Relaxed structures from a DFT study of a Si dangling bond (backed by two Si and one O) near the interface of Al-doped HfO2/SiO2 on Si(001)

They can include metastable forms and reference structures, such as a clean host or a free molecule. Learned potentials proposed many of the starting structures, and made any amorphous part.

A reaction's end (Al4H5Hf30O130Si122, net moment 1 μB), relaxed in r2SCAN:
291
Lattice="10.8885 0 0 0 10.8885 0 1.0586 -0.7859 38.2747" pbc="T T T"
O 2.983 2.782 0.135
Si 9.406 9.178 0.288
Si 1.962 1.539 0.399
Si 9.959 4.236 0.461
Si 1.228 6.489 0.521
Si 6.467 0.753 0.564
Si 7.259 6.906 0.551
Si 4.819 9.922 0.635
Si 4.108 3.834 0.653
Si 0.231 2.596 1.666
Si 0.11 8.118 1.738
Si 8.325 10.761 1.694
Si 5.648 2.571 1.847
Si 2.88 5.415 1.831
Si 8.418 5.352 1.839
Si 5.693 8.11 1.82
Si 3 10.836 1.781
Si 9.724 1.26 3.028
Si 1.544 3.968 3.14
Si 7.027 3.978 3.134
Si 4.279 6.768 3.139
Si 1.559 9.459 3.053
Si 9.722 6.754 3.201
Si 7.062 9.419 3.206
Si 4.267 1.287 3.25
Si 0.203 -0.072 4.431
Si 8.401 2.624 4.464
Si 0.208 5.357 4.501
Si 5.65 5.369 4.469
Si 2.907 8.121 4.477
Si 5.665 10.794 4.534
Si 2.901 2.66 4.55
Si 8.378 8.077 4.58
Si 1.574 6.732 5.841
Si 1.534 1.277 5.862
Si 7.03 1.292 5.85
Si 4.294 4.028 5.853
Si 9.726 4.001 5.857
Si 6.988 6.712 5.888
Si 4.271 9.451 5.875
Si 9.761 9.467 5.852
Si 2.911 -0.069 7.23
Si 8.388 -0.067 7.199
Si 11.081 2.648 7.227
Si 5.654 2.656 7.2
Si 2.942 5.39 7.202
Si 8.364 5.355 7.234
Si 0.21 8.089 7.203
Si 5.626 8.086 7.236
Si 4.292 1.305 8.576
Si 9.72 1.282 8.581
Si 1.583 4.028 8.554
Si 6.995 4 8.588
Si 4.271 6.728 8.599
Si 9.732 6.744 8.583
Si 1.545 9.444 8.577
Si 7.014 9.476 8.556
Si 5.67 -0.051 9.935
Si 11.065 -0.09 9.936
Si 8.35 2.625 9.932
Si 2.926 2.671 9.931
Si 5.639 5.368 9.944
Si 11.127 5.388 9.924
Si 2.902 8.097 9.934
Si 8.358 8.125 9.93
Si 9.75 3.99 11.215
Si 4.279 9.465 11.245
Si 1.554 1.279 11.252
Si 4.287 4.014 11.321
Si 1.568 6.758 11.337
Si 6.985 6.77 11.273
Si 9.69 9.479 11.34
Si 7.02 1.29 11.356
Si 8.423 5.396 12.514
Si 2.95 -0.047 12.592
Si 11.05 2.601 12.598
Si 5.582 8.116 12.643
Si 5.657 2.668 12.697
Si 2.959 5.402 12.687
Si 11.066 8.128 12.683
Si 8.343 -0.073 12.778
Si 1.54 3.987 13.886
Si 7.053 4.129 13.916
Si 4.289 1.277 14.028
Si 9.691 6.732 13.985
Si 1.581 9.511 13.972
Si 9.726 1.313 14.126
Si 4.296 6.747 14.122
Si 6.904 9.441 14.084
Si 2.73 2.514 15.244
Si 10.885 5.117 15.206
Si 6.225 5.892 15.23
Si 7.879 7.626 15.178
Si 0.579 0.243 15.346
Si 8.576 3.031 15.291
Si 3.03 8.314 15.368
Si 5.266 10.53 15.437
O 1.635 1.411 15.784
O 9.753 4.072 15.756
O 4.149 9.403 15.854
H 3.349 3.181 16.423
O 0.814 5.621 16.516
H 8.222 7.958 16.58
O 7.78 2.658 16.67
O 2.261 7.786 16.716
O 6.139 5.398 16.795
O 11.14 10.428 16.788
O 5.711 0.268 16.864
Si 1.171 6.86 17.475
H 4.81 2.679 17.713
O 9.701 1.427 17.84
O 10.689 7.642 17.812
Si 8.285 2.142 18.116
Si 10.499 0.076 18.164
O 4.007 5.186 18.218
Si 5.568 5.591 18.281
Si 6.006 0.109 18.455
O 7.211 1.147 18.746
O 6.54 9.508 18.734
O 9.507 9.812 18.703
O 5.706 7.103 18.81
O 1.746 6.302 18.873
O 8.277 7.559 18.994
Si 9.74 8.23 18.973
O 8.521 3.303 19.216
O 6.311 4.641 19.343
O 0.666 0.401 19.363
O 4.789 0.453 19.449
Si 2.908 5.31 19.389
Si 6.803 8.099 19.447
O 2.29 3.837 19.715
Si 7.543 4.107 20.216
O 10.442 8.069 20.42
O 3.589 5.919 20.727
O 8.465 5.32 20.809
Si 11.143 0.751 20.892
O 9.513 0.984 20.955
O 6.729 8.157 21.061
Si 2.256 3.102 21.156
O 6.829 0.191 21.327
Hf 4.844 0.714 21.419
O 0.946 2.141 21.351
O 6.908 3.231 21.441
O 3.568 2.254 21.479
Si 8.294 0.455 21.855
O 0.622 10.401 21.875
O 1.889 7.892 22.203
Hf 10.864 8.572 22.237
O 3.828 10.167 22.212
O 2.08 4.296 22.27
Si 9.072 5.679 22.252
O 10.627 5.428 22.533
Hf 2.978 6.322 22.535
Al 7.591 8.477 22.495
O 8.823 9.855 22.508
O 8.94 7.295 22.657
O 8.114 1.331 23.233
O 8.145 4.796 23.286
O 5.294 1.522 23.422
Hf 6.79 2.948 23.408
O 4.193 7.554 23.518
Al 0.828 4.444 23.578
Hf 2.891 9.336 23.667
O 6.934 8.9 24.082
O 5.128 3.839 24.33
O 1.877 5.769 24.289
O 0.778 8.778 24.254
O 10.375 3.748 24.601
Hf 8.509 -0.3 24.677
O 2.684 0.353 24.665
O 10.285 0.563 24.663
O 2 3.172 24.656
Hf 3.843 2.144 24.779
Hf 5.553 7.849 25.25
Hf 8.739 5.036 25.253
O 6.923 6.129 25.302
Hf 11.207 2.062 25.447
O 7.515 3.361 25.384
O 3.952 9.201 25.444
O 10.186 6.269 25.774
O 7.565 0.794 25.892
O 4.298 6.212 25.945
Hf 11.011 8.123 26.033
O 9.273 9.262 26.023
Hf 2.472 5.167 26.095
Hf 5.704 4.683 26.154
O 4.453 1.236 26.477
O 3.854 3.708 26.628
Hf 2.983 -0.266 26.724
O 1.617 1.432 26.847
O 1.524 6.749 27.023
O 6.301 8.452 27.031
O 0.955 4.23 27.146
O 1.428 9.286 27.135
Hf 8.066 2.201 27.198
O 10.08 2.181 27.181
O 8.671 4.594 27.351
O 6.25 3.195 27.598
O 6.111 5.803 27.917
O 9.977 7.63 27.875
Hf 10.407 5.614 28.004
Hf 8.694 9.227 28.032
O 3.834 9.038 28.226
O 7.936 0.313 28.347
Hf 4.427 2.335 28.341
Hf 0.984 2.558 28.503
O 3.076 0.723 28.624
Hf 5.611 7.636 28.739
Hf 2.038 7.931 28.669
O 3.613 6.564 29.021
O 2.773 3.354 29.113
O 10.203 9.96 29.058
Hf 7.097 4.658 29.21
O 7.961 2.774 29.436
O 7.629 8.211 29.357
O 5.417 0.883 29.503
O 10.827 4.039 29.479
O 11.653 6.54 29.612
O 5.215 3.836 29.842
O 8.913 5.717 29.774
Hf 3.852 -0.604 29.937
Hf 7.404 1.02 30.094
O 1.87 9.426 30.139
Hf 3.6 4.977 30.232
O 11.719 1.479 30.294
O 6.45 6.27 30.46
O 5.051 8.643 30.49
Hf 10.948 -0.453 30.754
Al 8.081 7.054 30.753
Hf 10.927 5.308 31.048
O 8.92 0.156 31.147
O 1.97 4.806 31.459
O 3.815 -0.097 31.823
O 6.562 0.277 31.846
O 4.039 6.115 31.817
Al 1.214 2.171 31.911
O 9.469 6.586 32.043
O 7.485 8.225 32.011
O 10.103 9.135 32.232
Hf 5.43 7.6 32.275
O 10.873 3.437 32.366
O 0.931 7.03 32.534
O 11.462 0.633 32.637
O 2.754 2.448 32.645
Si 5.15 -0.016 32.69
Hf 7.98 9.996 32.763
Si 10.38 7.67 32.904
O 7.275 3.432 33.139
O 6.278 6.038 33.221
Hf 2.554 5.995 33.258
O 5.664 9.45 33.27
O 3.517 7.978 33.36
O 5.117 1.369 33.5
O 4.68 3.913 33.525
O 9.155 1.399 33.603
Si 3.939 2.47 33.721
Si 6.185 4.541 33.75
Si 10.684 0.916 34.04
Si 10.95 3.698 34.036
Si 8.29 2.706 34.207
O 1.063 4.898 34.222
O 10.105 7.951 34.498
O 9.414 3.836 34.567
O 3.475 -0.455 34.67
O 7.613 -0.484 34.688
O 11.408 2.232 34.653
Si 3.205 8.841 34.714
O 10.657 -0.376 34.984
O 3.484 5.84 35.007
O 1.623 8.606 34.982
O 3.505 2.102 35.254
O 6.6 4.564 35.297
O 7.481 2.04 35.425
Si 11.012 8.978 35.434
Si 7.073 0.512 35.848
Si 3.874 0.623 35.853
O 4.043 8.206 35.937
O 5.464 0.451 36.156
Si 3.91 6.629 36.331
Si 6.371 4.935 36.828
O 5.313 6.143 36.959
O 10.858 8.874 37.027
O 2.9 0.232 37.103
O 7.847 0.223 37.239
H 10.358 2.903 37.52
O 7.759 5.402 37.475
O 2.8 6.509 37.485
H 5.607 8.825 37.492
O 5.84 3.615 37.565
O 1.246 4.563 38.244
O 9.375 7.223 38.255

A reaction's end (Al4H5Hf30O130Si122, net moment 1 μB), relaxed in r2SCAN:
291
Lattice="10.8885 0 0 0 10.8885 0 1.0586 -0.7859 38.2747" pbc="T T T"
O 2.98 2.788 0.134
Si 9.398 9.189 0.278
Si 1.956 1.546 0.392
Si 9.956 4.238 0.452
Si 1.221 6.495 0.511
Si 7.254 6.913 0.539
Si 6.459 0.762 0.553
Si 4.104 3.843 0.646
Si 4.816 9.925 0.625
Si 0.227 2.599 1.661
Si 0.102 8.123 1.729
Si 8.316 10.766 1.687
Si 5.642 2.576 1.841
Si 2.874 5.421 1.824
Si 8.412 5.354 1.827
Si 5.69 8.114 1.813
Si 2.995 10.837 1.77
Si 9.721 1.258 3.022
Si 1.558 9.456 3.046
Si 1.542 3.969 3.134
Si 7.026 3.977 3.127
Si 4.278 6.768 3.132
Si 4.264 1.285 3.241
Si 9.718 6.753 3.191
Si 7.059 9.421 3.2
Si 0.201 -0.077 4.424
Si 8.399 2.621 4.459
Si 2.897 2.655 4.542
Si 0.203 5.354 4.494
Si 5.648 5.365 4.463
Si 2.904 8.117 4.472
Si 5.661 10.792 4.528
Si 8.375 8.073 4.572
Si 7.029 1.286 5.846
Si 4.293 4.019 5.846
Si 1.572 6.724 5.836
Si 9.76 9.459 5.846
Si 1.534 1.27 5.856
Si 9.726 3.995 5.852
Si 6.988 6.706 5.882
Si 4.27 9.445 5.871
Si 2.909 -0.077 7.227
Si 8.386 -0.077 7.193
Si 5.651 2.647 7.196
Si 11.081 2.639 7.221
Si 8.363 5.347 7.23
Si 2.941 5.377 7.196
Si 0.208 8.079 7.199
Si 5.626 8.077 7.231
Si 4.293 1.292 8.576
Si 9.721 1.269 8.574
Si 1.586 4.01 8.552
Si 6.994 3.99 8.582
Si 4.272 6.714 8.59
Si 9.733 6.732 8.582
Si 1.545 9.431 8.574
Si 7.016 9.463 8.554
Si 5.67 -0.067 9.935
Si 11.065 -0.104 9.933
Si 8.347 2.609 9.921
Si 2.927 2.652 9.937
Si 5.638 5.356 9.94
Si 11.131 5.371 9.919
Si 2.905 8.08 9.927
Si 8.359 8.111 9.931
Si 9.751 3.969 11.203
Si 4.283 9.441 11.245
Si 1.558 1.25 11.259
Si 4.292 3.998 11.32
Si 1.576 6.737 11.331
Si 6.982 6.757 11.274
Si 9.694 9.466 11.342
Si 7.023 1.274 11.352
Si 8.422 5.374 12.499
Si 2.952 -0.086 12.603
Si 11.046 2.575 12.588
Si 5.662 2.65 12.695
Si 2.969 5.387 12.688
Si 5.582 8.101 12.656
Si 11.077 8.107 12.672
Si 8.342 -0.087 12.78
Si 1.539 3.967 13.865
Si 7.065 4.106 13.911
Si 4.301 1.252 14.023
Si 9.691 6.715 13.958
Si 1.595 9.455 13.993
Si 9.73 1.292 14.128
Si 4.304 6.723 14.139
Si 6.904 9.433 14.099
Si 2.736 2.496 15.216
Si 10.888 5.107 15.171
Si 6.25 5.876 15.221
Si 7.896 7.614 15.167
Si 0.584 0.201 15.33
Si 8.587 3.018 15.295
Si 3.043 8.267 15.426
Si 5.258 10.518 15.459
O 1.654 1.369 15.742
O 9.764 4.066 15.751
O 4.151 9.381 15.88
O 0.844 5.62 16.455
H 8.26 7.929 16.569
O 7.799 2.661 16.683
O 6.202 5.391 16.789
O 2.329 7.721 16.806
O 11.16 10.384 16.776
O 5.663 0.288 16.888
Si 1.229 6.757 17.515
H 0.519 3.334 17.736
O 9.667 1.334 17.818
O 10.756 7.543 17.891
Si 8.298 2.118 18.121
H 1.117 3.046 18.064
Si 10.518 0.02 18.152
O 4.107 5.095 18.242
Si 5.643 5.58 18.278
Si 5.982 0.132 18.471
O 9.564 9.742 18.72
O 7.185 1.17 18.756
O 5.716 7.106 18.786
O 6.512 9.526 18.755
O 1.784 6.057 18.867
O 8.279 7.549 18.984
Si 9.771 8.16 19.003
O 8.587 3.26 19.23
O 0.698 0.381 19.331
O 6.431 4.672 19.341
Si 3.025 5.183 19.429
Si 6.807 8.103 19.436
O 4.784 0.522 19.485
O 2.611 3.65 19.837
Si 7.63 4.096 20.229
O 10.44 7.987 20.461
O 3.648 5.891 20.748
O 8.584 5.285 20.822
Si 11.177 0.708 20.865
O 9.55 0.955 20.915
O 6.738 8.148 21.05
O 6.876 0.15 21.311
O 0.984 2.092 21.333
Si 2.308 3.036 21.299
O 6.949 3.242 21.447
Hf 4.912 0.674 21.46
Si 8.343 0.445 21.836
O 0.65 10.352 21.84
O 3.523 2.173 21.949
O 1.909 7.863 22.214
O 3.904 10.118 22.212
O 2.032 4.326 22.257
Si 9.11 5.688 22.286
Hf 10.869 8.538 22.265
Hf 3.002 6.298 22.548
Al 7.601 8.492 22.479
O 8.858 9.849 22.495
O 10.658 5.496 22.645
O 8.928 7.301 22.673
O 8.178 1.354 23.191
O 8.164 4.799 23.292
O 5.466 1.435 23.388
Hf 6.848 2.957 23.426
O 4.216 7.543 23.517
Al 0.855 4.438 23.651
Hf 2.91 9.292 23.653
O 6.948 8.953 24.057
O 5.094 3.774 24.342
O 1.972 5.71 24.344
O 0.788 8.755 24.256
Hf 3.79 2.053 24.438
O 1.949 3.039 24.517
O 2.628 0.294 24.585
O 10.273 0.528 24.648
O 10.369 3.767 24.646
Hf 8.468 -0.283 24.663
Hf 8.757 5.085 25.268
O 6.929 6.163 25.285
Hf 5.589 7.891 25.258
Hf 11.19 2.036 25.412
O 7.52 3.407 25.384
O 3.982 9.24 25.427
O 10.205 6.325 25.774
O 7.542 0.842 25.863
O 4.348 6.323 25.946
O 9.23 9.303 26.02
Hf 5.694 4.703 26.144
Hf 10.979 8.206 26.054
Hf 2.519 5.345 26.223
O 4.31 1.43 26.309
Hf 2.976 -0.197 26.673
O 1.551 1.438 26.852
O 3.867 3.974 26.869
O 1.496 6.871 27.048
O 6.346 8.512 27.039
O 1.421 9.369 27.128
Hf 8.056 2.235 27.189
O 10.06 2.244 27.16
O 0.982 4.321 27.169
O 8.671 4.652 27.346
O 6.25 3.227 27.58
O 6.129 5.849 27.899
O 9.921 7.675 27.868
Hf 10.391 5.678 28.01
Hf 8.634 9.263 28.026
O 3.839 9.071 28.212
O 7.921 0.364 28.332
Hf 4.389 2.42 28.281
O 3.129 0.75 28.542
Hf 0.935 2.622 28.479
Hf 5.598 7.668 28.728
Hf 2.033 8.025 28.693
O 3.58 6.595 28.988
O 10.166 9.979 29.051
O 2.732 3.336 29.17
Hf 7.08 4.701 29.205
O 7.957 2.823 29.426
O 7.597 8.257 29.374
O 5.418 0.941 29.477
O 10.796 4.096 29.475
O 11.632 6.606 29.614
O 5.193 3.889 29.814
O 8.892 5.768 29.776
Hf 3.889 -0.536 29.903
Hf 7.389 1.074 30.084
O 1.87 9.512 30.125
Hf 3.567 5.008 30.208
O 11.686 1.519 30.265
O 6.427 6.312 30.454
O 5.031 8.679 30.475
Hf 10.922 -0.406 30.733
Al 8.06 7.095 30.757
Hf 10.906 5.361 31.046
O 8.899 0.2 31.136
O 1.944 4.849 31.452
O 3.803 -0.046 31.792
O 6.543 0.319 31.833
O 4.015 6.15 31.791
Al 1.194 2.213 31.883
O 9.449 6.629 32.046
O 7.463 8.259 32.015
O 10.081 9.179 32.224
O 10.85 3.474 32.349
Hf 5.408 7.631 32.263
O 0.915 7.078 32.526
O 11.444 0.676 32.617
O 2.727 2.484 32.637
Si 5.129 0.023 32.674
Hf 7.961 10.036 32.75
Si 10.364 7.717 32.899
O 7.252 3.457 33.129
Hf 2.534 6.028 33.242
O 6.252 6.065 33.21
O 5.638 9.487 33.251
O 3.502 8.005 33.353
O 5.093 1.401 33.493
O 4.656 3.942 33.515
O 9.138 1.428 33.594
Si 3.912 2.501 33.712
Si 6.162 4.567 33.738
Si 10.672 0.952 34.025
Si 10.928 3.733 34.019
Si 8.271 2.735 34.197
O 1.036 4.938 34.204
O 10.09 7.994 34.493
O 11.389 2.271 34.639
O 9.393 3.868 34.552
O 7.595 -0.455 34.676
O 3.461 -0.431 34.661
Si 3.193 8.865 34.709
O 10.657 -0.337 34.975
O 3.464 5.864 34.993
O 1.611 8.634 34.982
O 3.483 2.128 35.246
O 6.579 4.586 35.286
O 7.468 2.067 35.419
Si 11.001 9.015 35.428
Si 7.058 0.539 35.839
Si 3.86 0.649 35.842
O 4.03 8.225 35.931
O 5.45 0.479 36.148
Si 3.894 6.647 36.319
Si 6.356 4.952 36.818
O 5.295 6.157 36.951
O 10.842 8.904 37.022
O 2.888 0.25 37.093
O 7.833 0.242 37.229
H 10.358 2.902 37.511
O 7.746 5.417 37.463
O 2.787 6.521 37.477
H 5.607 8.827 37.481
O 5.831 3.629 37.557
O 1.243 4.564 38.237
O 9.374 7.228 38.245

A reaction's end (Al4H5Hf30O130Si122, net moment 1 μB), relaxed in r2SCAN:
291
Lattice="10.8885 0 0 0 10.8885 0 1.0586 -0.7859 38.2747" pbc="T T T"
O 2.982 2.789 0.135
Si 9.401 9.189 0.279
Si 1.959 1.546 0.393
Si 9.959 4.239 0.455
Si 1.224 6.496 0.514
Si 7.256 6.913 0.542
Si 6.462 0.762 0.554
Si 4.106 3.844 0.647
Si 4.818 9.925 0.628
Si 0.23 2.6 1.665
Si 0.105 8.125 1.731
Si 8.32 10.767 1.688
Si 5.645 2.577 1.842
Si 2.877 5.422 1.826
Si 8.415 5.355 1.83
Si 5.693 8.115 1.815
Si 2.998 10.838 1.773
Si 9.724 1.259 3.024
Si 1.56 9.458 3.048
Si 1.546 3.97 3.137
Si 7.029 3.978 3.129
Si 4.281 6.769 3.135
Si 4.267 1.287 3.244
Si 9.721 6.755 3.194
Si 7.062 9.422 3.202
Si 0.204 -0.075 4.427
Si 8.402 2.623 4.461
Si 2.902 2.658 4.546
Si 0.207 5.356 4.496
Si 5.651 5.367 4.465
Si 2.908 8.119 4.474
Si 5.664 10.794 4.531
Si 8.378 8.075 4.575
Si 7.032 1.288 5.849
Si 1.576 6.725 5.839
Si 9.764 9.461 5.848
Si 1.537 1.272 5.859
Si 4.298 4.022 5.85
Si 9.729 3.997 5.855
Si 6.991 6.707 5.885
Si 4.273 9.447 5.873
Si 2.913 -0.075 7.229
Si 8.39 -0.075 7.196
Si 5.657 2.65 7.2
Si 11.084 2.641 7.224
Si 8.367 5.349 7.233
Si 2.945 5.38 7.201
Si 0.212 8.081 7.202
Si 5.63 8.079 7.234
Si 4.297 1.295 8.578
Si 9.724 1.271 8.578
Si 1.589 4.013 8.555
Si 6.999 3.992 8.588
Si 4.276 6.718 8.596
Si 9.737 6.735 8.584
Si 1.549 9.433 8.577
Si 7.02 9.465 8.557
Si 5.675 -0.064 9.936
Si 11.067 -0.103 9.934
Si 8.353 2.613 9.928
Si 2.931 2.655 9.938
Si 5.643 5.359 9.946
Si 11.135 5.375 9.922
Si 2.909 8.085 9.933
Si 8.363 8.113 9.935
Si 9.759 3.973 11.21
Si 4.288 9.449 11.249
Si 1.56 1.253 11.257
Si 4.295 4.001 11.324
Si 1.578 6.74 11.335
Si 6.988 6.759 11.28
Si 9.697 9.467 11.345
Si 7.027 1.276 11.356
Si 8.429 5.376 12.508
Si 2.954 -0.078 12.604
Si 11.056 2.581 12.593
Si 5.663 2.65 12.698
Si 2.969 5.388 12.693
Si 5.587 8.105 12.658
Si 11.08 8.11 12.679
Si 8.346 -0.086 12.783
Si 1.551 3.961 13.879
Si 7.067 4.105 13.916
Si 4.292 1.258 14.028
Si 9.7 6.715 13.97
Si 1.599 9.463 13.993
Si 9.738 1.294 14.127
Si 4.306 6.728 14.139
Si 6.908 9.435 14.103
Si 2.735 2.491 15.25
Si 10.897 5.102 15.182
Si 6.25 5.877 15.222
Si 7.898 7.613 15.172
Si 0.591 0.208 15.335
Si 8.593 3.015 15.296
Si 3.045 8.274 15.425
Si 5.259 10.524 15.459
O 1.649 1.372 15.776
O 9.765 4.067 15.751
O 4.156 9.384 15.886
H 3.342 3.156 16.429
O 0.844 5.609 16.476
H 8.255 7.931 16.574
O 7.816 2.649 16.688
O 6.188 5.385 16.788
O 2.319 7.727 16.799
O 11.157 10.38 16.774
O 5.669 0.303 16.883
Si 1.22 6.769 17.518
H 0.961 3.163 17.741
O 9.729 1.377 17.838
O 10.745 7.556 17.883
Si 8.328 2.117 18.125
Si 10.531 0.026 18.155
O 4.088 5.098 18.238
Si 5.628 5.572 18.277
Si 5.997 0.138 18.464
O 7.242 1.127 18.742
O 6.477 9.517 18.749
O 9.545 9.76 18.699
O 5.71 7.093 18.794
O 1.776 6.085 18.877
O 8.268 7.561 18.978
Si 9.757 8.18 18.991
O 8.58 3.26 19.241
O 0.711 0.345 19.346
O 6.409 4.65 19.334
Si 3.006 5.186 19.425
Si 6.794 8.102 19.436
O 4.808 0.563 19.475
O 2.56 3.658 19.818
Si 7.612 4.093 20.228
O 10.425 8.015 20.451
O 3.643 5.875 20.747
O 8.556 5.292 20.819
Si 11.182 0.691 20.875
O 9.555 0.941 20.915
O 6.729 8.151 21.049
O 6.875 0.149 21.311
O 0.981 2.081 21.337
Si 2.295 3.038 21.286
O 6.935 3.238 21.447
Hf 4.912 0.686 21.452
Si 8.342 0.442 21.835
O 3.524 2.188 21.926
O 0.652 10.345 21.862
O 1.903 7.859 22.202
O 3.893 10.129 22.197
O 2.019 4.322 22.252
Si 9.094 5.689 22.28
Hf 10.862 8.527 22.263
Hf 2.997 6.298 22.544
Al 7.591 8.495 22.478
O 8.853 9.848 22.5
O 10.645 5.502 22.632
O 8.916 7.301 22.67
O 8.176 1.353 23.189
O 8.156 4.797 23.291
O 5.457 1.437 23.385
Hf 6.843 2.954 23.427
O 4.209 7.549 23.507
Al 0.844 4.446 23.641
Hf 2.902 9.3 23.638
O 6.939 8.952 24.057
O 5.091 3.775 24.342
O 1.958 5.72 24.332
O 0.785 8.75 24.252
Hf 3.786 2.056 24.442
O 1.953 3.059 24.534
O 2.622 0.301 24.579
O 10.364 3.771 24.637
Hf 8.47 -0.283 24.663
O 10.271 0.535 24.651
Hf 8.748 5.086 25.267
O 6.924 6.162 25.283
Hf 5.577 7.892 25.253
Hf 11.187 2.044 25.414
O 7.518 3.405 25.383
O 3.972 9.243 25.416
O 10.2 6.321 25.773
O 7.538 0.84 25.86
O 4.338 6.317 25.934
Hf 10.981 8.199 26.05
O 9.231 9.3 26.018
Hf 5.688 4.704 26.143
Hf 2.509 5.329 26.207
O 4.307 1.429 26.307
Hf 2.97 -0.198 26.669
O 1.547 1.435 26.851
O 3.862 3.972 26.868
O 1.499 6.862 27.042
O 6.334 8.509 27.033
O 1.42 9.364 27.125
Hf 8.051 2.233 27.187
O 10.056 2.245 27.158
O 0.974 4.314 27.166
O 8.665 4.652 27.346
O 6.246 3.225 27.578
O 6.123 5.848 27.897
O 9.927 7.673 27.868
Hf 10.388 5.674 28.009
Hf 8.64 9.262 28.026
O 3.836 9.069 28.208
O 7.92 0.361 28.329
Hf 4.387 2.418 28.281
O 3.127 0.748 28.539
Hf 0.934 2.618 28.481
Hf 5.596 7.668 28.726
Hf 2.032 8.019 28.688
O 3.581 6.596 28.991
O 10.169 9.98 29.05
O 2.729 3.335 29.17
Hf 7.078 4.7 29.202
O 7.953 2.821 29.423
O 7.597 8.255 29.367
O 5.416 0.939 29.475
O 10.794 4.092 29.475
O 11.634 6.6 29.612
O 5.191 3.888 29.812
O 8.892 5.766 29.773
Hf 3.885 -0.539 29.9
Hf 7.388 1.071 30.082
O 1.869 9.507 30.123
Hf 3.566 5.007 30.207
O 11.687 1.516 30.267
O 6.427 6.31 30.452
O 5.031 8.679 30.473
Hf 10.923 -0.409 30.735
Al 8.06 7.094 30.753
Hf 10.907 5.357 31.045
O 8.899 0.197 31.134
O 1.944 4.846 31.452
O 3.803 -0.047 31.79
O 6.543 0.318 31.831
O 4.015 6.147 31.791
Al 1.196 2.21 31.884
O 9.45 6.627 32.043
O 7.463 8.258 32.011
O 10.081 9.176 32.224
O 10.851 3.471 32.35
Hf 5.408 7.629 32.261
O 0.915 7.074 32.526
O 11.445 0.673 32.618
O 2.727 2.483 32.639
Si 5.129 0.021 32.671
Hf 7.96 10.034 32.748
Si 10.363 7.714 32.898
O 7.253 3.455 33.129
Hf 2.535 6.026 33.243
O 6.252 6.064 33.209
O 5.639 9.486 33.249
O 3.503 8.003 33.352
O 5.093 1.399 33.492
O 4.658 3.94 33.518
O 9.139 1.425 33.594
Si 3.914 2.499 33.713
Si 6.164 4.566 33.739
Si 10.672 0.949 34.025
Si 10.929 3.73 34.019
Si 8.272 2.732 34.196
O 1.038 4.935 34.205
O 10.09 7.99 34.492
O 11.389 2.268 34.639
O 9.394 3.865 34.552
O 7.596 -0.458 34.676
O 3.461 -0.433 34.661
Si 3.193 8.863 34.708
O 10.657 -0.341 34.975
O 3.464 5.863 34.995
O 1.612 8.63 34.981
O 3.485 2.126 35.247
O 6.583 4.586 35.286
O 7.468 2.065 35.418
Si 11.002 9.012 35.428
Si 7.059 0.536 35.839
Si 3.861 0.646 35.842
O 4.031 8.224 35.931
O 5.451 0.476 36.148
Si 3.895 6.646 36.32
Si 6.359 4.952 36.819
O 5.297 6.156 36.951
O 10.844 8.901 37.022
O 2.891 0.249 37.096
O 7.834 0.24 37.23
H 10.36 2.903 37.515
O 7.748 5.418 37.465
O 2.79 6.521 37.478
H 5.608 8.827 37.483
O 5.834 3.629 37.558
O 1.246 4.565 38.24
O 9.377 7.228 38.248
